Relaxed structures: SnSb2Te4 on SnS2

In the stack, the two sheets are strained by up to about 3% to share a cell.

The stack (S8Sb6Sn7Te12), relaxed in r2SCAN+rVV10:
33
Lattice="7.3987 0 0 -3.6994 6.4075 0 0 0 31.4925" pbc="T T F"
S 0.001 2.128 7.014
S 3.703 2.139 7.012
S -1.857 5.343 7.015
S 1.854 5.342 7.014
Sn 0.001 0 8.47
Sn 3.7 0.003 8.462
Sn 1.853 3.203 8.462
Sn 5.546 3.202 8.461
S 1.854 1.071 9.93
S 5.554 1.065 9.931
S -0.01 4.264 9.897
S 3.698 4.276 9.931
Te 0.303 0.169 13.388
Te 4.007 2.302 13.387
Te 0.321 4.447 13.422
Sb 5.245 0.171 15.075
Sb 1.546 2.304 15.076
Sb -2.162 4.442 15.078
Te 2.776 0.169 17.07
Te -0.923 2.308 17.072
Te 2.777 4.441 17.068
Sn 0.311 0.171 18.96
Sn 4.01 2.304 18.959
Sn 0.309 4.442 18.956
Te 5.243 0.171 20.86
Te 1.543 2.306 20.861
Te -2.156 4.441 20.86
Sb 2.776 0.17 22.847
Sb -0.923 2.306 22.847
Sb 2.776 4.442 22.848
Te 0.309 0.17 24.526
Te 4.009 2.306 24.524
Te 0.31 4.442 24.525
